Relaxed structures: Fm-3m MgO(100) on P-4m2 InGaSb2(001) [zincblende (100)]

9 cells of MgO(100) on 4 of InGaSb2(001), with [01-1] along [010]; the film is strained by +0.1% and +0.1% in the plane and +0.2% along its normal. The learned potential PET-MAD placed the film on the substrate, for up to three pairs of terminations. DFT then relaxed up to 6 Å on each side of the interface, with the rest of the substrate held and the rest of the film rigid, and the same atoms of each slab alone.

The interface (16 Ga, 16 In, 81 Mg, 81 O and 32 Sb atoms), relaxed in r2SCAN+rVV10:
226
Lattice="0 8.8893 0 -8.8893 0 0 0 0 56" pbc="T T F"
Sb -2.221 0.282 6.68
Ga -6.665 2.224 6.668
Sb -2.216 4.168 6.675
Sb -6.666 4.727 6.68
Ga -2.22 6.669 6.668
Sb -6.661 8.612 6.675
In -8.887 0.003 8.461
In -4.445 0.004 8.464
In -4.442 4.448 8.461
In 0 4.449 8.464
Sb -8.884 2.225 10.196
Sb -4.45 2.226 10.196
Sb -4.439 6.67 10.196
Sb -0.005 6.671 10.196
Ga -6.667 2.222 11.664
Ga -2.222 2.222 11.664
Ga -6.667 6.667 11.664
Ga -2.222 6.667 11.664
Sb -6.667 0 13.15
Sb -2.222 0 13.15
Sb -6.667 4.445 13.15
Sb -2.222 4.445 13.15
In -4.445 0 14.858
In 0 0 14.858
In -4.445 4.445 14.858
In 0 4.445 14.858
Sb -4.445 2.222 16.566
Sb 0 2.222 16.566
Sb -4.445 6.667 16.566
Sb 0 6.667 16.566
Ga -6.667 2.222 18.052
Ga -2.222 2.222 18.052
Ga -6.667 6.667 18.052
Ga -2.222 6.667 18.052
Sb -6.667 0 19.539
Sb -2.222 0 19.539
Sb -6.667 4.445 19.539
Sb -2.222 4.445 19.539
In -4.445 0 21.246
In 0 0 21.246
In -4.445 4.445 21.246
In 0 4.445 21.246
Sb -4.445 2.222 22.954
Sb 0 2.222 22.954
Sb -4.445 6.667 22.954
Sb 0 6.667 22.954
Ga -6.667 2.222 24.44
Ga -2.222 2.222 24.44
Ga -6.667 6.667 24.44
Ga -2.222 6.667 24.44
Sb -6.666 -0.001 25.944
Sb -2.222 0.012 25.904
Sb -6.666 4.445 25.94
Sb -2.222 4.432 25.897
In -4.411 0.078 27.637
In -0.032 0.078 27.636
In -4.408 4.357 27.627
In -0.035 4.357 27.626
Ga -6.666 6.657 29.27
Sb -4.125 6.657 29.34
Sb -0.319 6.658 29.339
Sb -8.587 2.225 29.466
Sb -4.74 2.225 29.468
Ga -2.218 2.2 30.246
O -2.216 2.155 32.217
Mg -3.756 0.629 32.617
Mg -0.674 0.629 32.616
Mg -6.66 0.68 32.644
Mg -6.66 3.628 32.637
Mg -3.759 3.681 32.616
Mg -0.671 3.681 32.615
O -8.123 5.116 32.633
O -5.196 5.116 32.634
O -2.215 5.089 32.593
Mg -3.704 6.6 32.555
Mg -0.726 6.6 32.555
O -8.123 8.085 32.636
O -5.196 8.085 32.636
O -2.215 8.11 32.597
O -8.147 2.153 32.684
O -5.173 2.153 32.684
Mg -6.66 6.599 32.652
O -3.67 0.692 34.709
O -0.76 0.692 34.708
Mg -8.138 2.155 34.731
Mg -5.182 2.155 34.731
O -6.66 3.641 34.749
O -3.671 3.618 34.707
O -0.76 3.618 34.707
Mg -8.14 5.123 34.718
Mg -5.179 5.123 34.718
Mg -2.215 5.126 34.693
O -6.66 6.599 34.744
O -3.694 6.599 34.715
O -0.736 6.599 34.714
Mg -8.14 8.075 34.719
Mg -5.179 8.075 34.719
Mg -2.215 8.073 34.694
O -6.66 0.668 34.752
Mg -2.215 2.155 34.803
Mg -6.66 0.671 36.823
Mg -3.698 0.666 36.828
Mg -0.732 0.666 36.828
O -8.148 2.155 36.828
O -5.171 2.155 36.828
O -2.215 2.155 36.84
Mg -6.66 3.638 36.823
Mg -3.698 3.643 36.828
Mg -0.732 3.643 36.828
O -8.147 5.117 36.824
O -5.172 5.117 36.824
O -2.215 5.115 36.82
Mg -6.66 6.599 36.822
Mg -3.692 6.599 36.815
Mg -0.738 6.599 36.815
O -8.147 8.082 36.825
O -5.172 8.082 36.825
O -2.215 8.083 36.82
O -6.66 0.673 38.924
O -3.697 0.673 38.924
O -0.734 0.673 38.924
Mg -8.141 2.155 38.924
Mg -5.178 2.155 38.924
Mg -2.215 2.155 38.924
O -6.66 3.636 38.924
O -3.697 3.636 38.924
O -0.734 3.636 38.924
Mg -8.141 5.118 38.924
Mg -5.178 5.118 38.924
Mg -2.215 5.118 38.924
O -6.66 6.599 38.924
O -3.697 6.599 38.924
O -0.734 6.599 38.924
Mg -8.141 8.081 38.924
Mg -5.178 8.081 38.924
Mg -2.215 8.081 38.924
Mg -6.66 0.673 41.02
Mg -3.697 0.673 41.02
Mg -0.734 0.673 41.02
O -8.141 2.155 41.02
O -5.178 2.155 41.02
O -2.215 2.155 41.02
Mg -6.66 3.636 41.02
Mg -3.697 3.636 41.02
Mg -0.734 3.636 41.02
O -8.141 5.118 41.02
O -5.178 5.118 41.02
O -2.215 5.118 41.02
Mg -6.66 6.599 41.02
Mg -3.697 6.599 41.02
Mg -0.734 6.599 41.02
O -8.141 8.081 41.02
O -5.178 8.081 41.02
O -2.215 8.081 41.02
O -6.66 0.673 43.116
O -3.697 0.673 43.116
O -0.734 0.673 43.116
Mg -8.141 2.155 43.116
Mg -5.178 2.155 43.116
Mg -2.215 2.155 43.116
O -6.66 3.636 43.116
O -3.697 3.636 43.116
O -0.734 3.636 43.116
Mg -8.141 5.118 43.116
Mg -5.178 5.118 43.116
Mg -2.215 5.118 43.116
O -6.66 6.599 43.116
O -3.697 6.599 43.116
O -0.734 6.599 43.116
Mg -8.141 8.081 43.116
Mg -5.178 8.081 43.116
Mg -2.215 8.081 43.116
Mg -6.662 0.673 45.214
Mg -3.699 0.673 45.214
Mg -0.736 0.673 45.214
O -8.143 2.154 45.197
O -5.18 2.154 45.197
O -2.217 2.154 45.197
Mg -6.662 3.636 45.214
Mg -3.699 3.636 45.214
Mg -0.736 3.636 45.214
O -8.143 5.117 45.197
O -5.18 5.117 45.197
O -2.217 5.117 45.197
Mg -6.662 6.599 45.214
Mg -3.699 6.599 45.214
Mg -0.736 6.599 45.214
O -8.143 8.08 45.197
O -5.18 8.08 45.197
O -2.217 8.08 45.197
O -6.662 0.673 47.289
O -3.699 0.673 47.289
O -0.736 0.673 47.289
Mg -8.144 2.154 47.307
Mg -5.181 2.154 47.307
Mg -2.217 2.154 47.307
O -6.662 3.636 47.289
O -3.699 3.636 47.289
O -0.736 3.636 47.289
Mg -8.144 5.117 47.307
Mg -5.181 5.117 47.307
Mg -2.217 5.117 47.307
O -6.662 6.599 47.289
O -3.699 6.599 47.289
O -0.736 6.599 47.289
Mg -8.144 8.081 47.307
Mg -5.181 8.081 47.307
Mg -2.217 8.081 47.307
Mg -6.662 0.673 49.394
Mg -3.699 0.673 49.394
Mg -0.736 0.673 49.394
O -8.143 2.154 49.41
O -5.18 2.154 49.41
O -2.217 2.154 49.41
Mg -6.662 3.636 49.394
Mg -3.699 3.636 49.394
Mg -0.736 3.636 49.394
O -8.143 5.117 49.41
O -5.18 5.117 49.41
O -2.217 5.117 49.41
Mg -6.662 6.599 49.394
Mg -3.699 6.599 49.394
Mg -0.736 6.599 49.394
O -8.143 8.081 49.41
O -5.18 8.081 49.41
O -2.217 8.081 49.41

The strained slab of Fm-3m MgO(100) alone (81 Mg and 81 O atoms), relaxed in r2SCAN+rVV10:
162
Lattice="0 8.8893 0 -8.8893 0 0 0 0 30.24" pbc="T T F"
Mg -6.657 0.672 6.744
Mg -3.694 0.672 6.744
Mg -0.731 0.672 6.744
O -8.138 2.154 6.703
O -5.175 2.154 6.703
O -2.212 2.154 6.703
Mg -6.657 3.635 6.744
Mg -3.694 3.635 6.744
Mg -0.731 3.635 6.744
O -8.138 5.117 6.703
O -5.175 5.117 6.703
O -2.212 5.117 6.703
Mg -6.657 6.598 6.744
Mg -3.694 6.598 6.744
Mg -0.731 6.598 6.744
O -8.138 8.08 6.703
O -5.175 8.08 6.703
O -2.212 8.08 6.703
O -6.657 0.672 8.829
O -3.694 0.672 8.829
O -0.731 0.672 8.829
Mg -8.138 2.154 8.822
Mg -5.175 2.154 8.822
Mg -2.212 2.154 8.822
O -6.657 3.635 8.829
O -3.694 3.635 8.829
O -0.731 3.635 8.829
Mg -8.138 5.117 8.822
Mg -5.175 5.117 8.822
Mg -2.212 5.117 8.822
O -6.657 6.598 8.829
O -3.694 6.598 8.829
O -0.731 6.598 8.829
Mg -8.138 8.08 8.822
Mg -5.175 8.08 8.822
Mg -2.212 8.08 8.822
Mg -6.657 0.672 10.926
Mg -3.693 0.672 10.926
Mg -0.73 0.672 10.926
O -8.138 2.154 10.925
O -5.175 2.154 10.925
O -2.212 2.154 10.925
Mg -6.657 3.635 10.926
Mg -3.693 3.635 10.926
Mg -0.73 3.635 10.926
O -8.138 5.117 10.925
O -5.175 5.117 10.925
O -2.212 5.117 10.925
Mg -6.657 6.598 10.926
Mg -3.693 6.598 10.926
Mg -0.73 6.598 10.926
O -8.138 8.08 10.925
O -5.175 8.08 10.925
O -2.212 8.08 10.925
O -6.656 0.672 13.024
O -3.693 0.672 13.024
O -0.73 0.672 13.024
Mg -8.138 2.154 13.024
Mg -5.175 2.154 13.024
Mg -2.212 2.154 13.024
O -6.656 3.635 13.024
O -3.693 3.635 13.024
O -0.73 3.635 13.024
Mg -8.138 5.117 13.024
Mg -5.175 5.117 13.024
Mg -2.212 5.117 13.024
O -6.656 6.598 13.024
O -3.693 6.598 13.024
O -0.73 6.598 13.024
Mg -8.138 8.08 13.024
Mg -5.175 8.08 13.024
Mg -2.212 8.08 13.024
Mg -6.656 0.672 15.12
Mg -3.693 0.672 15.12
Mg -0.73 0.672 15.12
O -8.138 2.154 15.12
O -5.175 2.154 15.12
O -2.212 2.154 15.12
Mg -6.656 3.635 15.12
Mg -3.693 3.635 15.12
Mg -0.73 3.635 15.12
O -8.138 5.117 15.12
O -5.175 5.117 15.12
O -2.212 5.117 15.12
Mg -6.656 6.598 15.12
Mg -3.693 6.598 15.12
Mg -0.73 6.598 15.12
O -8.138 8.08 15.12
O -5.175 8.08 15.12
O -2.212 8.08 15.12
O -6.656 0.672 17.216
O -3.693 0.672 17.216
O -0.73 0.672 17.216
Mg -8.138 2.154 17.216
Mg -5.175 2.154 17.216
Mg -2.212 2.154 17.216
O -6.656 3.635 17.216
O -3.693 3.635 17.216
O -0.73 3.635 17.216
Mg -8.138 5.117 17.216
Mg -5.175 5.117 17.216
Mg -2.212 5.117 17.216
O -6.656 6.598 17.216
O -3.693 6.598 17.216
O -0.73 6.598 17.216
Mg -8.138 8.08 17.216
Mg -5.175 8.08 17.216
Mg -2.212 8.08 17.216
Mg -6.659 0.672 19.314
Mg -3.695 0.672 19.314
Mg -0.732 0.672 19.314
O -8.14 2.153 19.297
O -5.177 2.153 19.297
O -2.213 2.153 19.297
Mg -6.659 3.635 19.314
Mg -3.695 3.635 19.314
Mg -0.732 3.635 19.314
O -8.14 5.117 19.297
O -5.177 5.117 19.297
O -2.213 5.117 19.297
Mg -6.659 6.598 19.314
Mg -3.695 6.598 19.314
Mg -0.732 6.598 19.314
O -8.14 8.08 19.297
O -5.177 8.08 19.297
O -2.213 8.08 19.297
O -6.659 0.672 21.389
O -3.696 0.672 21.389
O -0.733 0.672 21.389
Mg -8.14 2.154 21.407
Mg -5.177 2.154 21.407
Mg -2.214 2.154 21.407
O -6.659 3.635 21.389
O -3.696 3.635 21.389
O -0.733 3.635 21.389
Mg -8.14 5.117 21.407
Mg -5.177 5.117 21.407
Mg -2.214 5.117 21.407
O -6.659 6.598 21.389
O -3.696 6.598 21.389
O -0.733 6.598 21.389
Mg -8.14 8.08 21.407
Mg -5.177 8.08 21.407
Mg -2.214 8.08 21.407
Mg -6.659 0.672 23.494
Mg -3.696 0.672 23.494
Mg -0.733 0.672 23.494
O -8.14 2.154 23.511
O -5.177 2.154 23.511
O -2.214 2.154 23.511
Mg -6.659 3.635 23.494
Mg -3.696 3.635 23.494
Mg -0.733 3.635 23.494
O -8.14 5.117 23.511
O -5.177 5.117 23.511
O -2.214 5.117 23.511
Mg -6.659 6.598 23.494
Mg -3.696 6.598 23.494
Mg -0.733 6.598 23.494
O -8.14 8.08 23.511
O -5.177 8.08 23.511
O -2.214 8.08 23.511

The interface (16 Ga, 16 In, 81 Mg, 81 O and 32 Sb atoms), relaxed in r2SCAN+rVV10:
226
Lattice="0 8.8893 0 -8.8893 0 0 0 0 56" pbc="T T F"
In -0.002 0.01 6.769
In -4.447 4.455 6.769
Sb -4.446 1.781 6.919
Sb -0.004 2.684 6.92
Sb -0.002 6.226 6.919
Sb -4.448 7.129 6.92
Ga -6.671 2.226 8.464
Ga -2.228 2.229 8.465
Ga -6.673 6.673 8.465
Ga -2.226 6.671 8.464
Sb -6.689 0.006 9.992
Sb -2.2 0.004 9.992
Sb -6.644 4.449 9.992
Sb -2.244 4.451 9.992
In -4.445 0 11.69
In 0 0 11.69
In -4.445 4.445 11.69
In 0 4.445 11.69
Sb -4.445 2.222 13.398
Sb 0 2.222 13.398
Sb -4.445 6.667 13.398
Sb 0 6.667 13.398
Ga -6.667 2.222 14.884
Ga -2.222 2.222 14.884
Ga -6.667 6.667 14.884
Ga -2.222 6.667 14.884
Sb -6.667 0 16.371
Sb -2.222 0 16.371
Sb -6.667 4.445 16.371
Sb -2.222 4.445 16.371
In -4.445 0 18.078
In 0 0 18.078
In -4.445 4.445 18.078
In 0 4.445 18.078
Sb -4.445 2.222 19.786
Sb 0 2.222 19.786
Sb -4.445 6.667 19.786
Sb 0 6.667 19.786
Ga -6.667 2.222 21.273
Ga -2.222 2.222 21.273
Ga -6.667 6.667 21.273
Ga -2.222 6.667 21.273
Sb -6.667 0 22.759
Sb -2.222 0 22.759
Sb -6.667 4.445 22.759
Sb -2.222 4.445 22.759
In -4.445 0 24.467
In 0 0 24.467
In -4.445 4.445 24.467
In 0 4.445 24.467
Sb -4.445 2.197 26.122
Sb -4.445 6.692 26.138
Sb 0 2.25 26.19
Sb 0.001 6.64 26.202
Ga -6.609 2.181 27.665
Ga -2.279 2.181 27.664
Ga -6.613 6.703 27.691
Ga -2.275 6.703 27.691
Sb -7.093 0.018 29.243
Sb -1.793 0.018 29.241
Sb -6.123 4.426 29.221
Sb -2.768 4.426 29.22
In -0.001 4.425 29.225
In -4.443 8.844 30.028
O -4.44 8.677 32.276
O -4.44 2.721 32.511
Mg -5.927 4.236 32.481
Mg -2.952 4.235 32.48
O -4.44 5.742 32.529
Mg -8.884 1.261 32.563
Mg -5.98 1.306 32.569
Mg -2.9 1.306 32.569
O -7.42 2.751 32.552
O -1.459 2.751 32.551
Mg -8.884 4.232 32.606
O -7.422 5.719 32.557
O -1.458 5.719 32.556
Mg -8.884 7.203 32.584
Mg -5.97 7.159 32.569
Mg -2.909 7.159 32.569
O -7.399 8.673 32.599
O -1.48 8.673 32.599
O -5.902 1.257 34.641
O -2.977 1.257 34.641
Mg -4.44 2.761 34.627
O -5.92 4.231 34.64
O -2.959 4.231 34.64
Mg -4.44 5.704 34.63
O -5.902 7.21 34.644
O -2.977 7.21 34.644
O -8.884 1.275 34.672
Mg -7.403 2.757 34.652
Mg -1.477 2.757 34.652
O -8.884 4.233 34.674
Mg -7.401 5.709 34.654
Mg -1.478 5.709 34.654
O -8.884 7.191 34.679
Mg -7.408 8.677 34.663
Mg -4.44 8.678 34.701
Mg -1.471 8.677 34.663
O -4.44 2.75 36.747
Mg -5.917 4.232 36.749
Mg -2.962 4.232 36.749
O -4.44 5.715 36.748
Mg -8.884 1.271 36.755
Mg -5.921 1.275 36.758
Mg -2.958 1.275 36.758
O -7.398 2.751 36.752
O -1.481 2.75 36.752
Mg -8.884 4.232 36.756
O -7.397 5.714 36.753
O -1.482 5.714 36.753
Mg -8.884 7.194 36.756
Mg -5.921 7.191 36.758
Mg -2.959 7.191 36.758
O -7.397 8.678 36.755
O -4.44 8.678 36.76
O -1.482 8.678 36.755
O -8.884 1.27 38.854
O -5.921 1.27 38.854
O -2.958 1.27 38.854
Mg -7.403 2.751 38.854
Mg -4.44 2.751 38.854
Mg -1.477 2.751 38.854
O -8.884 4.233 38.854
O -5.921 4.233 38.854
O -2.958 4.233 38.854
Mg -7.403 5.714 38.854
Mg -4.44 5.714 38.854
Mg -1.477 5.714 38.854
O -8.884 7.196 38.854
O -5.921 7.196 38.854
O -2.958 7.196 38.854
Mg -7.403 8.677 38.854
Mg -4.44 8.677 38.854
Mg -1.477 8.677 38.854
Mg -8.884 1.27 40.95
Mg -5.921 1.27 40.95
Mg -2.958 1.27 40.95
O -7.403 2.751 40.95
O -4.44 2.751 40.95
O -1.477 2.751 40.95
Mg -8.884 4.233 40.95
Mg -5.921 4.233 40.95
Mg -2.958 4.233 40.95
O -7.403 5.714 40.95
O -4.44 5.714 40.95
O -1.477 5.714 40.95
Mg -8.884 7.196 40.95
Mg -5.921 7.196 40.95
Mg -2.958 7.196 40.95
O -7.403 8.677 40.95
O -4.44 8.677 40.95
O -1.477 8.677 40.95
O -8.884 1.27 43.045
O -5.921 1.27 43.045
O -2.958 1.27 43.045
Mg -7.403 2.751 43.045
Mg -4.44 2.751 43.045
Mg -1.477 2.751 43.045
O -8.884 4.233 43.045
O -5.921 4.233 43.045
O -2.958 4.233 43.045
Mg -7.403 5.714 43.045
Mg -4.44 5.714 43.045
Mg -1.477 5.714 43.045
O -8.884 7.196 43.045
O -5.921 7.196 43.045
O -2.958 7.196 43.045
Mg -7.403 8.677 43.045
Mg -4.44 8.677 43.045
Mg -1.477 8.677 43.045
Mg -8.886 1.269 45.144
Mg -5.923 1.269 45.144
Mg -2.96 1.269 45.144
O -7.405 2.751 45.127
O -4.441 2.751 45.127
O -1.478 2.751 45.127
Mg -8.886 4.232 45.144
Mg -5.923 4.232 45.144
Mg -2.96 4.232 45.144
O -7.405 5.714 45.127
O -4.441 5.714 45.127
O -1.478 5.714 45.127
Mg -8.886 7.195 45.144
Mg -5.923 7.195 45.144
Mg -2.96 7.195 45.144
O -7.405 8.677 45.127
O -4.441 8.677 45.127
O -1.478 8.677 45.127
O -8.887 1.269 47.218
O -5.924 1.269 47.218
O -2.961 1.269 47.218
Mg -7.405 2.751 47.237
Mg -4.442 2.751 47.237
Mg -1.479 2.751 47.237
O -8.887 4.232 47.218
O -5.924 4.232 47.218
O -2.961 4.232 47.218
Mg -7.405 5.714 47.237
Mg -4.442 5.714 47.237
Mg -1.479 5.714 47.237
O -8.887 7.195 47.218
O -5.924 7.195 47.218
O -2.961 7.195 47.218
Mg -7.405 8.677 47.237
Mg -4.442 8.677 47.237
Mg -1.479 8.677 47.237
Mg -8.887 1.269 49.324
Mg -5.924 1.269 49.324
Mg -2.961 1.269 49.324
O -7.405 2.751 49.34
O -4.442 2.751 49.34
O -1.479 2.751 49.34
Mg -8.887 4.232 49.324
Mg -5.924 4.232 49.324
Mg -2.961 4.232 49.324
O -7.405 5.714 49.34
O -4.442 5.714 49.34
O -1.479 5.714 49.34
Mg -8.887 7.195 49.324
Mg -5.924 7.195 49.324
Mg -2.961 7.195 49.324
O -7.405 8.677 49.34
O -4.442 8.677 49.34
O -1.479 8.677 49.34
